Relaxed structures: Pmc21 InGaN2(100) [wurtzite (11-20)] on C2/m AlNbO4(001)

2 cells of InGaN2(100) on 3 of AlNbO4(001), with [011] along [1-30]; the film is strained by +3.5% and +3.4% in the plane and −2.1% along its normal. The learned potential PET-MAD placed the film on the substrate, for up to three pairs of terminations. DFT then relaxed up to 6 Å on each side of the interface, with the rest of the substrate held and the rest of the film rigid, and the same atoms of each slab alone.

The interface (18 Al, 28 Ga, 28 In, 56 N, 18 Nb and 72 O atoms), relaxed in r2SCAN+rVV10:
220
Lattice="-5.6323 -6.0536 0 5.6323 -6.0536 0 0 0 53.76" pbc="T T F"
O -1.879 -10.065 6.844
O 1.876 -10.065 6.844
O -0.001 -4.011 6.844
O -3.755 -7.833 6.978
O 0 -7.834 6.978
O 3.755 -7.834 6.978
O -1.877 -6.278 7.101
O 1.878 -6.278 7.101
O 0 -0.225 7.101
Al -1.877 -8.267 7.225
Al 1.878 -8.267 7.225
Al 0.001 -2.213 7.225
Nb -3.755 -5.75 7.492
Nb -0.001 -5.75 7.492
Nb 3.754 -5.75 7.492
O -1.879 -8.369 9.015
O 1.876 -8.369 9.015
O -0.001 -2.315 9.015
O -3.756 -5.618 9.28
O -0.001 -5.618 9.28
O 3.754 -5.618 9.28
Nb -1.88 -8.224 10.798
Nb 1.875 -8.224 10.798
Nb -0.003 -2.171 10.798
O -3.756 -7.699 10.996
O -0.002 -7.699 10.996
O 3.753 -7.699 10.996
Al -3.755 -5.762 11.131
Al 0 -5.762 11.131
Al 3.755 -5.762 11.131
O -1.879 -9.992 11.386
O 1.876 -9.992 11.386
O -1.877 -6.107 11.354
O 1.878 -6.106 11.354
O -0.001 -3.939 11.386
O 0.001 -0.053 11.354
O -1.877 -8.058 13.08
O 1.877 -8.058 13.08
O -3.755 -5.881 13.111
O 0 -5.881 13.111
O 3.755 -5.881 13.111
O 0 -2.005 13.08
Al -1.877 -6.231 13.322
Al 1.877 -6.231 13.322
Al 0 -0.178 13.322
O 0 -10.35 13.49
O -1.877 -4.296 13.49
O 1.877 -4.296 13.49
Nb -1.877 -9.824 13.697
Nb 1.877 -9.824 13.697
Nb 0 -3.77 13.697
O -1.877 -6.386 15.148
O 1.877 -6.386 15.148
O 0 -0.332 15.148
O -1.877 -9.683 15.484
O 1.877 -9.683 15.484
O 0 -3.629 15.484
Nb -1.877 -6.245 16.936
Nb 1.877 -6.245 16.936
Nb 0 -0.191 16.936
O -3.755 -5.719 17.142
O 0 -5.719 17.142
O 3.755 -5.719 17.142
Al -1.877 -9.837 17.31
Al 1.877 -9.837 17.31
Al 0 -3.784 17.31
O 0 -10.188 17.521
O -1.877 -4.134 17.521
O 1.877 -4.134 17.521
O -1.877 -8.01 17.552
O 1.877 -8.01 17.552
O 0 -1.957 17.552
O 1.883 -6.025 19.245
O 1.881 -9.985 19.277
O -1.92 -9.931 19.276
O -1.871 -6.105 19.259
O 0.03 -3.88 19.315
O 0.011 -0.05 19.272
Al -0.021 -10.315 19.418
Al -1.85 -4.266 19.457
O 0.017 -8.39 19.556
Al 1.866 -4.223 19.629
O -1.874 -2.339 19.642
Nb 1.883 -7.836 19.719
Nb -1.837 -7.854 19.943
O 1.883 -2.304 19.88
Nb -0.02 -1.778 20.01
O -0.344 -10.476 21.185
O -1.691 -4.498 21.254
O 1.862 -7.589 21.473
O -1.539 -7.788 21.715
O 1.809 -4.297 21.698
O -0.183 -1.608 21.788
O 1.758 -9.916 22.808
Nb -0.15 -10.137 22.896
Nb -2.046 -4.502 22.983
Al 1.989 -7.922 23.151
O -2.469 -6.253 23.513
Nb 1.784 -4.236 23.529
O -1.995 -2.493 23.607
O -0.26 -11.811 23.658
O -1.935 -9.475 23.747
O 0.298 -8.235 23.651
O 2.204 -6.212 23.706
O -0.238 -4.596 23.725
Al -1.371 -7.662 23.773
Al -0.445 -1.54 23.819
O 1.158 -2.363 24.115
N -1.259 -7.137 25.68
In -3.442 -6.956 25.666
N 4.633 -7.109 25.75
In 2.519 -6.767 25.831
N -3.914 -4.894 25.811
N 1.694 -4.796 25.833
In -0.353 -11.124 25.921
In -0.425 -5.145 25.859
N 1.515 -8.102 27.218
Ga -0.506 -8.045 27.244
N -1.321 -9.835 27.311
Ga -3.301 -3.885 27.299
N -1.307 -3.808 27.288
N 1.501 -2.065 27.349
Ga -0.468 -2.023 27.34
Ga 2.313 -3.835 27.36
N -1.067 -7.048 28.927
In 2.308 -6.982 28.948
In -3.292 -6.948 28.949
In -0.481 -10.967 28.995
N 4.532 -7.046 28.955
In -0.482 -4.914 28.984
N -3.901 -4.823 28.992
N 1.733 -4.848 28.992
N -1.311 -9.796 30.59
N 1.506 -8.109 30.592
Ga -0.485 -7.99 30.591
Ga -3.302 -3.862 30.592
Ga 2.33 -3.862 30.592
N -1.311 -3.743 30.59
N 1.506 -2.055 30.592
Ga -0.485 -1.937 30.591
In -0.492 -10.948 32.225
In -3.308 -6.957 32.226
N -1.09 -7.016 32.225
In 2.325 -6.957 32.226
N 4.542 -7.016 32.225
In -0.492 -4.895 32.225
N -3.907 -4.836 32.227
N 1.726 -4.836 32.227
N -1.311 -9.796 33.86
N 1.506 -8.109 33.861
Ga -0.485 -7.99 33.861
Ga -3.302 -3.862 33.861
Ga 2.33 -3.862 33.861
N -1.311 -3.743 33.86
N 1.506 -2.055 33.861
Ga -0.485 -1.937 33.861
In -0.492 -10.948 35.495
In -3.308 -6.957 35.496
N -1.09 -7.016 35.495
In 2.325 -6.957 35.496
N 4.542 -7.016 35.495
In -0.492 -4.895 35.495
N -3.907 -4.836 35.497
N 1.726 -4.836 35.497
N -1.311 -9.796 37.13
N 1.506 -8.109 37.131
Ga -0.485 -7.99 37.13
Ga -3.302 -3.862 37.131
Ga 2.33 -3.862 37.131
N -1.311 -3.743 37.13
N 1.506 -2.055 37.131
Ga -0.485 -1.937 37.13
In -0.492 -10.948 38.765
In -3.308 -6.957 38.766
N -1.09 -7.016 38.764
In 2.325 -6.957 38.766
N 4.542 -7.016 38.764
In -0.492 -4.895 38.765
N -3.907 -4.836 38.767
N 1.726 -4.836 38.767
N -1.311 -9.796 40.399
N 1.506 -8.109 40.401
Ga -0.485 -7.99 40.4
Ga -3.302 -3.862 40.401
Ga 2.33 -3.862 40.401
N -1.311 -3.743 40.399
N 1.506 -2.055 40.401
Ga -0.485 -1.937 40.4
In -0.492 -10.948 42.034
In -3.308 -6.957 42.036
N -1.09 -7.016 42.034
In 2.325 -6.957 42.036
N 4.542 -7.016 42.034
In -0.492 -4.895 42.034
N -3.907 -4.836 42.036
N 1.726 -4.836 42.036
Ga -0.487 -8.007 43.627
Ga -3.303 -3.842 43.627
Ga 2.329 -3.842 43.627
Ga -0.487 -1.954 43.627
N -1.309 -9.814 43.678
N 1.507 -8.089 43.68
N -1.309 -3.76 43.678
N 1.507 -2.036 43.68
N -1.118 -7.015 45.279
N 4.515 -7.015 45.279
N -3.935 -4.834 45.28
N 1.697 -4.834 45.28
In -0.517 -10.983 45.386
In -3.334 -6.921 45.388
In 2.299 -6.92 45.388
In -0.517 -4.929 45.386
Ga -0.41 -8.234 46.614
Ga -3.228 -3.617 46.614
Ga 2.405 -3.617 46.614
Ga -0.41 -2.18 46.614
N -1.407 -9.771 46.908
N 1.409 -8.133 46.912
N -1.407 -3.718 46.908
N 1.409 -2.079 46.912

The strained slab of Pmc21 InGaN2(100) [wurtzite (11-20)] alone (28 Ga, 28 In and 56 N atoms), relaxed in r2SCAN+rVV10:
112
Lattice="-5.6323 -6.0536 0 5.6323 -6.0536 0 0 0 34.56" pbc="T T F"
N -1.129 -6.989 6.714
N 4.503 -6.989 6.714
N -3.945 -4.877 6.715
N 1.687 -4.877 6.715
In -0.375 -11.094 6.792
In -3.191 -6.826 6.792
In 2.441 -6.826 6.792
In -0.375 -5.04 6.792
N -1.324 -9.791 8.217
N 1.492 -8.128 8.218
Ga -0.499 -7.994 8.237
Ga -3.316 -3.871 8.238
Ga 2.317 -3.871 8.238
N -1.324 -3.737 8.217
N 1.492 -2.074 8.218
Ga -0.499 -1.941 8.238
In -0.494 -10.949 9.906
In -3.31 -6.971 9.906
N -1.087 -7.03 9.919
In 2.323 -6.971 9.906
N 4.545 -7.03 9.92
In -0.494 -4.896 9.906
N -3.903 -4.836 9.92
N 1.729 -4.836 9.92
N -1.316 -9.803 11.533
N 1.501 -8.116 11.534
Ga -0.489 -7.997 11.534
Ga -3.307 -3.869 11.534
Ga 2.325 -3.869 11.534
N -1.316 -3.749 11.533
N 1.501 -2.062 11.534
Ga -0.489 -1.943 11.534
In -0.496 -10.955 13.168
In -3.312 -6.964 13.169
N -1.095 -7.023 13.168
In 2.32 -6.964 13.169
N 4.537 -7.023 13.168
In -0.496 -4.901 13.168
N -3.911 -4.843 13.17
N 1.721 -4.843 13.17
N -1.316 -9.803 14.803
N 1.501 -8.116 14.804
Ga -0.489 -7.997 14.803
Ga -3.307 -3.869 14.804
Ga 2.325 -3.869 14.804
N -1.316 -3.749 14.803
N 1.501 -2.062 14.804
Ga -0.489 -1.943 14.803
In -0.496 -10.955 16.438
In -3.312 -6.964 16.439
N -1.095 -7.023 16.437
In 2.32 -6.964 16.439
N 4.537 -7.023 16.437
In -0.496 -4.901 16.438
N -3.911 -4.843 16.44
N 1.721 -4.843 16.44
N -1.316 -9.803 18.072
N 1.501 -8.116 18.074
Ga -0.489 -7.997 18.073
Ga -3.307 -3.869 18.074
Ga 2.325 -3.869 18.074
N -1.316 -3.749 18.072
N 1.501 -2.062 18.074
Ga -0.489 -1.943 18.073
In -0.496 -10.955 19.707
In -3.312 -6.964 19.709
N -1.095 -7.023 19.707
In 2.32 -6.964 19.709
N 4.537 -7.023 19.707
In -0.496 -4.901 19.707
N -3.911 -4.843 19.709
N 1.721 -4.843 19.709
N -1.316 -9.803 21.342
N 1.501 -8.116 21.344
Ga -0.489 -7.997 21.343
Ga -3.307 -3.869 21.343
Ga 2.325 -3.869 21.343
N -1.316 -3.749 21.342
N 1.501 -2.062 21.344
Ga -0.489 -1.943 21.343
In -0.496 -10.955 22.977
In -3.312 -6.964 22.978
N -1.095 -7.023 22.977
In 2.32 -6.964 22.978
N 4.537 -7.023 22.977
In -0.496 -4.901 22.977
N -3.911 -4.843 22.979
N 1.721 -4.843 22.979
N -1.314 -9.82 24.62
N 1.502 -8.096 24.623
Ga -0.491 -8.014 24.57
Ga -3.308 -3.849 24.57
N -1.314 -3.767 24.62
Ga 2.325 -3.849 24.57
Ga -0.491 -1.96 24.57
N 1.502 -2.042 24.623
N -1.122 -7.022 26.222
N 4.51 -7.022 26.222
N -3.94 -4.84 26.222
N 1.693 -4.84 26.222
In -0.522 -10.989 26.328
In -3.338 -6.927 26.331
In 2.294 -6.927 26.331
In -0.522 -4.936 26.328
Ga -0.415 -8.241 27.556
Ga -3.232 -3.624 27.557
Ga 2.4 -3.624 27.557
Ga -0.415 -2.187 27.556
N -1.412 -9.778 27.851
N 1.404 -8.139 27.855
N -1.412 -3.724 27.851
N 1.404 -2.086 27.855

The interface (18 Al, 28 Ga, 28 In, 56 N, 18 Nb and 72 O atoms), relaxed in r2SCAN+rVV10:
220
Lattice="-5.6323 -6.0536 0 5.6323 -6.0536 0 0 0 53.76" pbc="T T F"
O -1.879 -10.065 6.891
O 1.876 -10.065 6.891
O -0.001 -4.011 6.891
O -3.755 -7.833 7.024
O 0 -7.834 7.024
O 3.755 -7.834 7.024
O -1.877 -6.278 7.147
O 1.878 -6.278 7.147
O 0 -0.225 7.147
Al -1.877 -8.267 7.271
Al 1.878 -8.267 7.271
Al 0.001 -2.213 7.271
Nb -3.755 -5.75 7.538
Nb -0.001 -5.75 7.538
Nb 3.754 -5.75 7.538
O -1.879 -8.369 9.061
O 1.876 -8.369 9.061
O -0.001 -2.315 9.061
O -3.756 -5.618 9.326
O -0.001 -5.618 9.326
O 3.754 -5.618 9.326
Nb -1.88 -8.224 10.844
Nb 1.875 -8.224 10.844
Nb -0.003 -2.171 10.844
O -3.756 -7.699 11.042
O -0.002 -7.699 11.042
O 3.753 -7.699 11.042
Al -3.755 -5.762 11.177
Al 0 -5.762 11.177
Al 3.755 -5.762 11.177
O -1.879 -9.992 11.432
O 1.876 -9.992 11.432
O -1.877 -6.107 11.4
O 1.878 -6.106 11.4
O -0.001 -3.939 11.432
O 0.001 -0.053 11.4
O -1.877 -8.058 13.127
O 1.877 -8.058 13.127
O 0 -2.005 13.127
O -3.755 -5.881 13.158
O 0 -5.881 13.158
O 3.755 -5.881 13.158
Al -1.877 -6.231 13.368
Al 1.877 -6.231 13.368
Al 0 -0.178 13.368
O 0 -10.35 13.536
O -1.877 -4.296 13.536
O 1.877 -4.296 13.536
Nb -1.877 -9.824 13.743
Nb 1.877 -9.824 13.743
Nb 0 -3.77 13.743
O -1.877 -6.386 15.194
O 1.877 -6.386 15.194
O 0 -0.332 15.194
O -1.877 -9.683 15.53
O 1.877 -9.683 15.53
O 0 -3.629 15.53
Nb -1.877 -6.245 16.982
Nb 1.877 -6.245 16.982
Nb 0 -0.191 16.982
O -3.755 -5.719 17.189
O 0 -5.719 17.189
O 3.755 -5.719 17.189
Al -1.877 -9.837 17.357
Al 1.877 -9.837 17.357
Al 0 -3.784 17.357
O 0 -10.188 17.567
O -1.877 -8.01 17.598
O 1.877 -8.01 17.598
O -1.877 -4.134 17.567
O 1.877 -4.134 17.567
O 0 -1.957 17.598
O 1.87 -6.036 19.239
O 1.883 -9.978 19.329
O -1.906 -9.939 19.338
O -1.874 -6.097 19.295
O 0.023 -3.877 19.329
O -0.009 -0.061 19.294
Al -0.02 -10.328 19.501
Al -1.848 -4.266 19.506
Al 1.867 -4.23 19.645
O 0.012 -8.404 19.7
O -1.884 -2.34 19.691
Nb 1.876 -7.831 19.774
O 1.864 -2.28 19.824
Nb -1.867 -7.848 19.97
Nb -0.024 -1.79 20.017
O -0.166 -10.604 21.28
O -1.595 -4.472 21.302
O 1.898 -7.387 21.499
O 1.843 -4.254 21.577
O -1.743 -7.721 21.75
O -0.187 -1.652 21.818
Nb 0.087 -10.523 23.03
O -3.672 -4.664 23.081
Nb -1.819 -4.447 23.059
Al 1.785 -7.537 23.199
O 0.321 -8.484 23.412
Nb 1.978 -4.096 23.408
O -1.747 -9.85 23.548
O 3.292 -8.411 23.565
Al -1.475 -7.879 23.646
O -0.055 -3.55 23.726
Al -0.604 -1.736 23.724
O -1.311 -6.039 23.816
O 5.3 -6.05 23.94
O 1.875 -5.928 23.893
O -3.366 -8.034 23.966
N -1.143 -8.159 25.688
N -0.936 -2.059 25.733
N 1.725 -9.756 25.819
N 1.785 -3.873 25.753
Ga -3.065 -8.185 25.856
Ga 2.808 -8.234 25.979
Ga -0.056 -3.739 25.956
Ga -0.11 -9.672 26.116
In -0.189 -6.939 27.183
N 2.045 -7.068 27.342
In -3.016 -4.973 27.265
In 2.661 -4.989 27.279
N -0.811 -4.862 27.338
In -0.155 -0.864 27.297
N -0.788 -10.907 27.415
N -3.613 -7.053 27.352
N -0.966 -8.109 28.916
N 1.835 -3.79 28.946
N -0.986 -2.078 28.942
Ga -0.15 -9.914 29.028
N 1.837 -9.848 28.97
Ga -2.967 -8.042 28.969
Ga 2.65 -8.05 28.992
Ga -0.156 -3.878 28.991
N -0.762 -10.927 30.591
N -3.578 -7.054 30.588
N 2.055 -7.054 30.588
In -0.163 -6.995 30.59
In -2.979 -4.932 30.589
N -0.762 -4.874 30.591
In 2.653 -4.932 30.589
In -0.163 -0.941 30.59
Ga -0.158 -9.954 32.225
N 1.834 -9.834 32.223
N -0.982 -8.147 32.225
Ga -2.972 -8.028 32.224
Ga 2.66 -8.028 32.224
Ga -0.158 -3.9 32.225
N 1.834 -3.78 32.223
N -0.982 -2.093 32.225
N -0.762 -10.927 33.86
N -3.578 -7.054 33.858
N 2.055 -7.054 33.858
In -0.163 -6.995 33.86
In -2.979 -4.932 33.858
N -0.762 -4.874 33.86
In 2.653 -4.932 33.858
In -0.163 -0.941 33.86
Ga -0.158 -9.954 35.495
N 1.834 -9.834 35.493
N -0.982 -8.147 35.495
Ga -2.972 -8.028 35.494
Ga 2.66 -8.028 35.494
Ga -0.158 -3.9 35.495
N 1.834 -3.78 35.493
N -0.982 -2.093 35.495
N -0.762 -10.927 37.13
N -3.578 -7.054 37.128
N 2.055 -7.054 37.128
In -0.163 -6.995 37.129
In -2.979 -4.932 37.128
N -0.762 -4.874 37.13
In 2.653 -4.932 37.128
In -0.163 -0.941 37.129
Ga -0.158 -9.954 38.764
N 1.834 -9.834 38.763
N -0.982 -8.147 38.764
Ga -2.972 -8.028 38.764
Ga 2.66 -8.028 38.764
Ga -0.158 -3.9 38.764
N 1.834 -3.78 38.763
N -0.982 -2.093 38.764
N -0.762 -10.927 40.4
N -3.578 -7.054 40.398
N 2.055 -7.054 40.398
In -0.163 -6.995 40.399
In -2.979 -4.932 40.398
N -0.762 -4.874 40.4
In 2.653 -4.932 40.398
In -0.163 -0.941 40.399
Ga -0.158 -9.954 42.034
N 1.834 -9.834 42.033
N -0.982 -8.147 42.034
Ga -2.972 -8.028 42.033
Ga 2.66 -8.028 42.033
Ga -0.158 -3.9 42.034
N 1.834 -3.78 42.033
N -0.982 -2.093 42.034
In -2.972 -4.929 43.65
In 2.66 -4.929 43.65
N -0.751 -10.92 43.658
N -3.567 -7.061 43.656
N 2.065 -7.061 43.656
In -0.156 -6.999 43.652
N -0.751 -4.866 43.658
In -0.156 -0.945 43.652
Ga -0.164 -9.952 45.334
N 1.828 -9.826 45.346
N -0.987 -8.152 45.349
Ga -2.979 -8.029 45.333
Ga 2.653 -8.029 45.333
Ga -0.164 -3.898 45.334
N 1.828 -3.772 45.346
N -0.987 -2.099 45.349
In -0.037 -6.841 46.756
In -2.852 -5.087 46.751
In 2.781 -5.087 46.751
In -0.037 -0.787 46.756
N -0.797 -10.953 46.862
N -3.615 -7.028 46.86
N 2.018 -7.028 46.86
N -0.797 -4.899 46.862

The strained slab of Pmc21 InGaN2(100) [wurtzite (11-20)] alone (28 Ga, 28 In and 56 N atoms), relaxed in r2SCAN+rVV10:
112
Lattice="-5.6323 -6.0536 0 5.6323 -6.0536 0 0 0 34.56" pbc="T T F"
N 1.755 -9.805 6.71
N -1.061 -8.162 6.71
N 1.755 -3.752 6.71
N -1.061 -2.109 6.71
Ga -0.063 -9.699 7.007
Ga -2.879 -8.268 7.007
Ga 2.753 -8.268 7.007
Ga -0.063 -3.646 7.008
In -0.177 -6.953 8.233
In -2.993 -4.961 8.232
In 2.639 -4.961 8.232
In -0.177 -0.9 8.233
N -0.785 -10.921 8.342
N -3.601 -7.046 8.341
N 2.031 -7.046 8.341
N -0.785 -4.868 8.342
N 1.84 -9.844 9.941
N -0.976 -8.123 9.942
N 1.84 -3.791 9.941
N -0.976 -2.069 9.942
Ga -0.154 -9.927 9.988
Ga -2.97 -8.04 9.986
Ga 2.662 -8.04 9.986
Ga -0.154 -3.873 9.988
N -0.756 -10.92 11.584
N -3.572 -7.047 11.581
In -0.157 -6.988 11.583
N 2.061 -7.047 11.581
In -2.973 -4.925 11.582
N -0.756 -4.867 11.584
In 2.659 -4.925 11.582
In -0.157 -0.934 11.583
Ga -0.152 -9.947 13.218
N 1.84 -9.827 13.216
N -0.976 -8.14 13.218
Ga -2.967 -8.021 13.217
Ga 2.666 -8.021 13.217
Ga -0.152 -3.893 13.218
N 1.84 -3.773 13.216
N -0.976 -2.086 13.218
N -0.756 -10.92 14.853
N -3.572 -7.047 14.851
In -0.157 -6.988 14.853
N 2.061 -7.047 14.851
In -2.973 -4.925 14.851
N -0.756 -4.867 14.853
In 2.659 -4.925 14.851
In -0.157 -0.934 14.853
Ga -0.152 -9.947 16.488
N 1.84 -9.827 16.486
N -0.976 -8.14 16.488
Ga -2.967 -8.021 16.487
Ga 2.666 -8.021 16.487
Ga -0.152 -3.893 16.488
N 1.84 -3.773 16.486
N -0.976 -2.086 16.488
N -0.756 -10.92 18.123
N -3.572 -7.047 18.121
In -0.157 -6.988 18.122
N 2.061 -7.047 18.121
In -2.973 -4.925 18.121
N -0.756 -4.867 18.123
In 2.659 -4.925 18.121
In -0.157 -0.934 18.122
Ga -0.152 -9.947 19.757
N 1.84 -9.827 19.756
N -0.976 -8.14 19.757
Ga -2.967 -8.021 19.756
Ga 2.666 -8.021 19.756
Ga -0.152 -3.893 19.757
N 1.84 -3.773 19.756
N -0.976 -2.086 19.757
N -0.756 -10.92 21.393
N -3.572 -7.047 21.39
In -0.157 -6.988 21.392
N 2.061 -7.047 21.39
In -2.973 -4.925 21.391
N -0.756 -4.867 21.393
In 2.659 -4.925 21.391
In -0.157 -0.934 21.392
Ga -0.152 -9.947 23.027
N 1.84 -9.827 23.026
N -0.976 -8.14 23.027
Ga -2.967 -8.021 23.026
Ga 2.666 -8.021 23.026
Ga -0.152 -3.893 23.027
N 1.84 -3.773 23.026
N -0.976 -2.086 23.027
N -3.561 -7.054 24.649
N 2.071 -7.054 24.649
In -0.15 -6.992 24.645
In -2.966 -4.922 24.643
In 2.666 -4.922 24.643
In -0.15 -0.938 24.645
N -0.745 -10.913 24.651
N -0.745 -4.859 24.651
Ga -0.158 -9.944 26.327
N 1.834 -9.819 26.339
N -0.981 -8.145 26.342
Ga -2.973 -8.021 26.326
Ga 2.659 -8.021 26.326
Ga -0.158 -3.891 26.327
N 1.834 -3.765 26.339
N -0.981 -2.092 26.342
In -0.032 -6.834 27.749
In -2.846 -5.08 27.744
In 2.786 -5.08 27.744
In -0.031 -0.78 27.749
N -0.792 -10.946 27.855
N -3.609 -7.021 27.853
N 2.023 -7.021 27.853
N -0.792 -4.892 27.855
